Relaxed surfaces of KRh2As2 (I4/mmm)

Miller indices refer to the conventional cell with roughly a = 4.0 Å, c = 13.3 Å. A slab's termination, or an adsorbate's site, needn't be the most stable one. Unless it was free, the lattice is the bulk crystal's, which may come from another functional.

A (001) slab (8 As, 4 K and 8 Rh atoms), relaxed in r2SCAN:
20
Lattice="5.6535 0 0 0 5.6535 0 0 0 28.9815" pbc="T T F"
K 0 0 8.131
As 2.827 0 9.755
As 0 2.827 9.755
Rh 1.415 1.415 11.135
Rh 4.239 1.415 11.135
Rh 1.415 4.239 11.135
Rh 4.239 4.239 11.135
As 0 0 12.501
As 2.827 2.827 12.504
K 2.827 0 14.491
K 0 2.827 14.491
As 0 0 16.477
As 2.827 2.827 16.48
Rh 1.412 1.412 17.846
Rh 4.241 1.412 17.846
Rh 1.412 4.241 17.846
Rh 4.241 4.241 17.846
As 2.827 0 19.226
As 0 2.827 19.226
K 2.827 2.827 20.85

A (001) slab (4 As, 2 K and 4 Rh atoms), relaxed in r2SCAN with the first 4 atoms held:
10
Lattice="3.9976 0 0 0 3.9976 0 0 0 27.0003" pbc="T T F"
K 0 0 12.51
As 1.999 1.999 14.491
Rh 1.999 0 15.865
Rh 0 1.999 15.865
As 0 0 7.782
Rh 1.999 0 9.146
Rh 0 1.999 9.146
As 1.999 1.999 10.509
As 0 0 17.258
K 1.999 1.999 18.949
